Relaxed structures: amorphous Ge18Ga12Se70

A learned potential made each cell by melting and quenching, and set its density. DFT then relaxed only the atoms.

A cell of the glass (Ga10Ge14Se56), relaxed in r2SCAN-D3:
80
Lattice="13.4588 0 0 0 13.4588 0 0 0 13.4588" pbc="T T T"
Se 5.035 11.786 0.158
Ge 3.275 3.888 0.301
Se 4.559 5.89 0.328
Se 4.084 1.697 0.545
Se 7.363 12.013 0.582
Se 11.558 11.237 0.947
Se 1.939 11.523 0.99
Se 7.844 0.873 1.089
Ge 12.605 13.339 1.35
Ge 1.274 6.601 1.658
Se 1.579 4.277 1.94
Se 12.523 7.43 2.06
Ga 5.714 1.636 2.289
Se 11.34 1.537 2.386
Se 2.871 7.998 2.644
Se 1.175 13.07 2.589
Se 9.412 4.757 2.793
Ga 9.39 0.376 3.071
Ga 7.019 11.407 3.112
Se 5.739 3.683 3.368
Se 6.979 7.59 3.4
Se 5.656 9.532 3.577
Se 9.284 11.553 3.678
Se 5.395 13.134 3.767
Se 11.422 5.047 4.087
Ga 7.902 3.729 4.275
Ga 1.758 8.027 4.732
Se 8.757 1.593 5.078
Se 1.152 10.401 5.178
Se 0.207 1.474 5.319
Ga 6.789 0.318 5.696
Se 0.513 6.34 5.652
Ge 7.549 7.257 5.694
Se 2.415 1.574 6.092
Se 11.319 4.028 6.187
Se 9.768 7.829 6.173
Se 7.474 4.894 6.363
Se 3.149 9.413 6.374
Se 11.205 12.162 6.818
Se 7.591 11.847 6.867
Ga 9.747 5.588 7.042
Ga 13.322 10.785 7.247
Se 6.04 8.026 7.311
Ge 12.931 0.354 7.358
Se 5.496 1.295 7.427
Ga 1.694 6.263 7.741
Se 3.541 4.783 7.823
Se 2.317 2.805 8.11
Se 1.169 12.491 8.276
Se 2.362 8.548 8.36
Se 12.259 9.098 8.505
Ge 6.216 12.763 8.525
Se 12.273 2.204 8.735
Se 9.917 1.864 8.827
Ge 10.647 10.754 8.924
Ga 7.551 7.918 9.209
Se 13.379 5.827 9.34
Se 9.402 6.178 9.438
Se 4.815 11 9.389
Se 8.579 10.04 9.759
Se 6.123 4.127 10.356
Se 6.864 0.154 10.696
Se 11.07 12.329 10.662
Ge 8.426 4.431 10.839
Se 2.997 0.33 11.042
Se 9.625 2.403 11.078
Se 5.961 8.01 11.062
Se 0.81 10.559 11.339
Ge 4.929 12.433 11.273
Ge 0.67 5.252 11.449
Se 2.334 3.629 11.552
Ge 6.101 5.871 11.975
Se 10.913 8.63 11.965
Ge 12.039 10.748 12.138
Ge 1.454 12.612 12.367
Se 12.062 4.947 12.606
Se 13.256 0.79 12.716
Se 1.355 7.302 12.712
Se 8.256 5.432 12.963
Ge 12.368 7.239 13.171

A cell of the glass (Ga10Ge15Se57), relaxed in r2SCAN-D3:
82
Lattice="13.5666 0 0 0 13.5666 0 0 0 13.5666" pbc="T T T"
Se 4.299 11.364 0.041
Se 5.858 1.581 0.191
Se 0.807 11.002 0.296
Ge 7.868 2.861 0.57
Se 7.308 5.17 0.576
Se 9.592 5.807 0.672
Se 7.405 9.061 0.857
Ga 8.968 11.004 0.857
Se 12.827 7.512 1.25
Se 0.31 1.26 1.364
Ga 12.34 10.854 1.513
Se 9.55 2.303 2.217
Se 13.008 5.473 2.411
Se 2.897 8.096 2.496
Se 11.48 12.868 2.496
Se 5.209 7.099 2.895
Se 12.124 8.99 2.968
Se 9.278 12.034 3.038
Ga 1.056 0.089 3.227
Se 2.683 4.105 3.174
Ge 6.701 9.121 3.187
Se 5.756 2.583 3.524
Se 2.038 11.571 3.496
Se 5.647 11.14 3.561
Se 9.138 3.705 4.05
Ge 11.145 5.067 4.086
Ga 1.252 5.756 4.128
Se 1.965 7.965 4.584
Se 8.389 8.442 4.612
Ge 4.416 4.1 4.726
Se 12.548 3.257 4.844
Se 5.173 6.381 5.092
Se 7.181 1.741 5.187
Ga 9.267 10.643 5.181
Se 1.18 0.997 5.364
Se 11.082 6.776 5.712
Ge 2.325 12.519 5.681
Ge 5.775 11.342 5.969
Se 0.564 4.461 6.119
Se 4.52 13.333 6.085
Se 11.415 10.945 6.193
Se 7.929 11.982 6.623
Se 8.075 5.185 6.843
Ge 6.762 3.242 7.043
Se 4.375 3.514 7.018
Se 4.908 9.498 7.108
Ga 12.265 5.558 7.329
Se 1.443 11.387 7.498
Se 11.519 3.469 8.413
Se 9.597 8.379 8.407
Ge 10.698 10.452 8.397
Ga 3.55 10.927 8.499
Ga 9.169 4.116 8.721
Se 7.677 2.232 8.935
Se 3.919 6.783 9.192
Se 13.038 6.809 9.215
Se 1.612 3.538 9.685
Se 4.794 12.666 9.667
Se 9.414 11.953 9.796
Se 12.608 10.352 9.882
Ga 13.051 4.528 10.097
Ge 10.867 7.701 10.39
Se 9.118 5.744 10.533
Se 2.571 9.878 10.557
Ge 3.073 5.116 10.651
Se 6.584 9.382 10.85
Ga 4.435 8.295 10.977
Se 5.087 4.01 11.227
Ge 11.191 11.605 11.303
Ge 3.471 11.94 11.438
Se 2.061 0.241 11.597
Se 11.893 0.111 12.126
Se 9.214 2.429 12.219
Ge 10.203 4.568 12.314
Se 12.535 4.405 12.401
Se 2.165 6.124 12.621
Ge 6.361 10.674 12.761
Se 7.858 12.504 12.966
Se 4.165 7.272 13.126
Se 10.823 10.058 13.208
Ge 0.422 13.197 13.17
Se 4.53 3.482 13.475

A cell of the glass (Ga10Ge15Se58), relaxed in r2SCAN-D3:
83
Lattice="13.6253 0 0 0 13.6253 0 0 0 13.6253" pbc="T T T"
Se 7.178 9.691 0.075
Se 7.62 12.027 0.149
Ga 9.915 2.779 0.308
Se 11.51 8.082 0.622
Se 0.594 10.64 0.564
Se 12.123 13.459 0.789
Se 0.169 4.888 0.877
Ge 11.527 5.707 0.938
Se 7.504 6.547 1.288
Ge 1.291 8.434 1.255
Se 3.656 8.902 1.382
Se 11.842 2.046 1.598
Se 7.929 2.715 1.647
Se 8.781 12.418 2.103
Ga 8.268 8.588 2.276
Ge 8.368 4.811 2.604
Se 10.584 8.953 2.577
Se 1.116 11.552 2.654
Se 4.745 12.548 2.757
Ge 3.328 10.674 2.96
Se 10.734 4.989 3.06
Se 0.445 7.729 3.317
Se 4.417 6.522 3.447
Ga 6.885 11.746 3.442
Se 6.898 9.463 4.011
Ga 2.53 7.616 4.457
Se 0.1 2.913 4.741
Se 3.984 3.192 4.706
Se 11.178 13.178 4.806
Se 7.643 4.909 4.885
Se 7.094 0.086 5.135
Ge 5.296 5.193 5.132
Se 3.281 9.81 5.151
Ge 12.056 1.59 5.724
Se 10.009 2.721 5.905
Ge 9.284 0.425 5.993
Se 11.389 7.36 6.035
Se 2.676 13.592 6.222
Se 1.534 6.439 6.53
Ga 0.86 4.14 6.625
Ge 3.809 1.977 6.665
Se 7.762 8.322 7.217
Se 5.382 5.695 7.459
Ge 11.196 9.184 7.614
Se 9.055 10.252 7.553
Se 13.2 10.455 7.604
Ga 6.685 13.361 7.589
Ge 11.076 5.978 7.914
Se 5.328 11.451 7.897
Se 12.569 0.737 7.963
Se 5.822 2.015 8.013
Ga 1.376 0.613 8.101
Ga 3.378 6.817 8.11
Se 3.023 9.214 8.135
Se 8.996 13.376 8.222
Se 2.265 2.954 8.283
Se 8.982 4.93 8.251
Se 12.9 4.621 8.609
Ge 8.424 7.101 9.146
Ga 11.948 2.551 9.579
Se 10.858 7.733 9.62
Ge 0.082 11.113 9.893
Ge 4.504 11.908 10.031
Se 1.868 12.836 10.066
Se 9.643 2.705 10.195
Ge 2.735 8.728 10.387
Ga 5.257 1.996 10.485
Se 3.16 6.419 10.473
Se 11.659 11.998 10.749
Se 0.473 9.15 11.147
Se 5.908 13.387 11.169
Se 3.047 2.343 11.334
Se 7.458 7.043 11.274
Se 13.309 2.076 11.448
Se 6.765 3.619 11.471
Se 4.13 10.237 11.64
Se 8.55 9.115 11.83
Se 9.626 1.107 12.006
Ge 11.952 0.309 12.135
Se 10.33 4.814 12.764
Se 5.205 4.448 13.065
Se 1.088 6.646 13.269
Se 4.005 2.526 13.483

A cell of the glass (Ga10Ge15Se58), relaxed in r2SCAN-D3:
83
Lattice="13.6253 0 0 0 13.6253 0 0 0 13.6253" pbc="T T T"
Se 0.855 1.148 0.153
Se 5.335 1.452 0.574
Se 12.153 4.318 0.93
Ge 7.417 6.186 0.901
Ge 12.421 0.366 1.106
Ga 5.823 9.347 1.119
Se 3.689 10.624 1.343
Se 12.543 11.623 1.268
Se 1.133 7.315 1.436
Se 7.544 10.982 1.483
Se 7.352 1.226 1.765
Se 5.69 4.978 2.125
Ga 0.251 5.207 2.245
Se 8.953 7.377 2.213
Ge 1.173 1.6 2.46
Se 2.272 3.699 2.606
Se 12.544 1.474 3.231
Ga 7.139 3.339 3.229
Se 1.331 8.705 3.294
Se 5.371 8.667 3.409
Se 2.508 13.536 3.453
Se 9.39 3.822 3.675
Ge 6.939 10.429 3.707
Ge 6.996 0.388 4.103
Se 9.334 0.014 4.249
Ga 8.853 6.063 4.255
Se 13.249 5.331 4.567
Se 12.902 11.498 4.553
Se 5.664 12.195 4.681
Se 8.747 9.741 5.05
Se 5.987 2.268 5.054
Ge 1.767 3.881 5.174
Ga 1.174 7.139 5.153
Se 3.274 5.877 5.336
Ge 1.22 12.744 5.295
Se 6.742 6.321 5.488
Ga 9.438 11.868 5.877
Se 10.311 6.457 6.219
Se 2.635 11.266 6.503
Se 11.763 11.591 6.587
Se 10.583 1.705 6.729
Se 0.831 0.711 7.005
Ge 8.199 6.458 7.28
Se 0.883 7.839 7.375
Se 11.504 3.513 7.844
Ga 2.657 6.307 7.76
Se 8.229 12.477 7.896
Ge 2.494 13.011 8.116
Se 4.603 0.526 8.325
Se 8.833 8.611 8.343
Se 6.088 3.656 8.484
Ge 9.795 0.398 8.647
Se 2.334 4.054 8.648
Se 7.847 5.013 9.154
Se 4.449 7.011 9.208
Se 11.781 13.129 9.605
Ge 4.32 4.721 9.744
Se 12.352 9.156 9.805
Ge 10.935 3.235 10.175
Se 1.448 12.511 10.174
Se 8.966 1.873 10.286
Se 4.975 10.627 10.288
Se 8.609 7.903 10.513
Se 4.811 0.721 10.624
Se 10.783 5.396 11.019
Se 12.986 2.55 11.075
Se 6.113 12.441 11.221
Ga 10.574 9.185 11.412
Ge 2.881 11.052 11.383
Se 0.944 6.054 11.607
Ge 13.479 8.153 11.62
Ge 11.062 12.656 11.824
Se 9.273 11.146 11.912
Se 3.884 4.021 12.006
Se 2.139 8.922 11.952
Ga 12.77 4.681 12.288
Se 13.069 11.612 12.612
Se 8.001 4.405 13.066
Se 6.216 7.679 13.118
Se 10.582 0.854 13.32
Se 11.748 8.154 13.255
Se 3.431 12.289 13.414
Ga 5.746 3.722 13.468

A cell of the glass (Ga10Ge15Se58), relaxed in r2SCAN-D3:
83
Lattice="13.6253 0 0 0 13.6253 0 0 0 13.6253" pbc="T T T"
Se 11.213 12.037 0.042
Ga 0.93 1.623 0.374
Ge 11.038 6.059 0.525
Se 1.572 12.875 0.465
Se 9.326 7.751 0.638
Ge 7.132 12.604 0.956
Se 5.387 0.507 1.074
Se 12.277 1.669 1.188
Se 9.023 0.469 1.513
Se 9.943 4.22 1.525
Se 3.086 5.899 1.489
Se 13.118 6.541 1.479
Se 2.261 2.432 2.151
Se 6.464 3.871 2.223
Se 6.885 10.605 2.248
Ga 1.946 0.136 2.759
Ge 4.764 5.339 3.017
Se 9.227 7.78 2.976
Se 2.158 9.872 3.031
Ga 3.028 7.616 3.171
Se 13.413 12.848 3.357
Ge 9.575 5.467 3.464
Ga 12.699 6.795 3.809
Ge 9.172 13.565 3.83
Se 5.34 7.457 3.853
Se 10.262 11.473 3.95
Se 7.72 3.892 4.197
Se 3.686 13.319 4.27
Ge 6.867 11.249 4.527
Se 12.163 9.006 4.611
Se 7.009 -0.001 4.733
Se 1.39 6.814 4.891
Ge 0.803 9.16 4.944
Se 4.009 4.144 4.989
Ga 3.267 11.154 4.965
Ga 12.954 0.578 5.136
Se 11.26 5.31 5.059
Se 10.592 1.592 5.173
Se 0.648 2.524 5.534
Se 8.894 10.556 5.617
Se 5.275 10.236 5.88
Ge 6.023 4.529 6.078
Se 1.588 10.559 6.616
Se 6.667 6.682 6.817
Se 12.413 12.434 6.921
Ge 10.822 0.529 7.385
Se 6.179 2.578 7.359
Ge 0.284 3.321 7.715
Se 2.452 0.191 7.85
Se 9.525 4.507 8.122
Se 13.177 5.533 8.111
Se 3.204 7.204 8.134
Se 10.733 8.394 8.281
Se 8.708 13.466 8.258
Ga 0.262 13.368 8.664
Se 2.365 3.445 8.827
Ge 7.932 6.167 8.789
Se 12.298 1.767 8.944
Ge 7.737 3.224 9.031
Ge 1.73 5.73 9.185
Se 8.653 8.342 9.494
Se 4.573 10.907 9.555
Se 12.441 9.15 9.765
Ge 2.974 12.707 9.889
Ga 3.848 8.556 9.993
Se 8.39 1.208 10.116
Se 6.784 4.878 10.44
Se 0.775 12.047 10.57
Se 5.966 8.123 11.082
Se 4.122 0.51 11.303
Se 1.498 6.256 11.517
Se 1.888 8.56 11.478
Se 11.014 13.392 11.736
Se 0.474 2.459 11.782
Se 10.216 3.406 11.823
Ga 5.72 10.421 11.801
Se 11.366 5.433 11.865
Se 11.508 8.809 11.934
Se 7.67 11.673 12.437
Ge 11.936 1.87 12.529
Se 12.752 10.362 13.203
Ga 3.857 12.877 13.323
Se 3.995 10.483 13.393

A cell of the glass (Ga10Ge14Se57), relaxed in r2SCAN-D3:
81
Lattice="13.5185 0 0 0 13.5185 0 0 0 13.5185" pbc="T T T"
Se 5.82 10.088 0.033
Se 9.218 5.147 0.06
Ge 3.605 9.475 0.303
Se 13.015 6.266 0.356
Se 5.323 4.838 0.549
Ge 4.151 2.744 0.845
Se 2.268 11.353 0.772
Ga 9.048 3.173 1.329
Se 8.175 12.402 1.315
Se 11.435 2.641 1.494
Se 2.984 7.799 2.113
Ge 6.319 11.199 2.142
Se 13.228 9.235 2.395
Ge 4.446 5.727 2.581
Se 7.461 2.358 2.796
Ge 1.496 10.669 2.901
Se 4.667 12.662 2.995
Se 3.841 2.449 3.206
Se 2.556 4.417 3.179
Se 10.123 10.491 3.197
Ga 8.607 0.308 3.283
Se 6.71 9.441 3.635
Se 10.928 0.347 3.808
Se 3.107 9.216 4.003
Se 1.033 12.677 4.047
Ga 11.325 2.61 4.218
Se 6.054 5.832 4.32
Ge 11.98 9.76 4.349
Se 9.959 4.532 4.643
Ga 8.439 10.563 4.869
Se 0.032 2.844 5.117
Ga 5.421 12.563 5.252
Se 11.782 7.601 5.352
Se 7.838 12.885 5.373
Ge 13.326 11.396 5.632
Se 4.735 6.54 6.09
Se 4.304 0.707 6.581
Ge 9.346 4.097 6.848
Se 5.137 10.714 6.818
Se 3.763 4.478 6.856
Se 7.178 3.073 6.966
Se 1.327 10.271 6.999
Se 8.8 9.771 7.101
Ge 10.351 8.024 7.165
Se 11.77 12.272 7.259
Ge 12.965 3.008 7.384
Se 10.713 2.386 7.78
Se 13.262 5.369 8.058
Se 9.157 6.128 8.066
Ge 4.945 12.624 8.19
Ga 2.217 5.588 8.254
Se 2.878 7.9 8.512
Ga 12.995 10.402 8.47
Se 0.833 1.666 8.733
Ge 6.757 2.016 9.103
Se 11.628 8.583 9.143
Se 7.111 13.203 9.139
Ga 12.78 13.476 9.246
Se 4.543 2.65 9.666
Se 6.689 8.435 9.872
Se 3.605 12.215 10.1
Se 10.66 0.455 10.304
Se 0.172 11.561 10.497
Ga 13.31 5.345 10.569
Se 2.299 4.994 10.679
Ge 3.379 7.16 10.674
Se 7.942 3.113 10.921
Ga 3.88 0.862 11.058
Se 5.662 6.679 11.132
Se 8.685 8.368 11.119
Se 12.228 3.439 11.447
Se 12.492 7.251 11.771
Se 11.456 10.83 11.758
Se 2.29 8.754 12.029
Se 8.978 10.43 12.093
Se 1.876 0.888 12.347
Se 11.123 13.073 12.404
Se 7.713 1.497 12.544
Se 5.373 0.961 13.194
Ge 11.518 4.484 13.445
Se 1.944 2.93 13.503
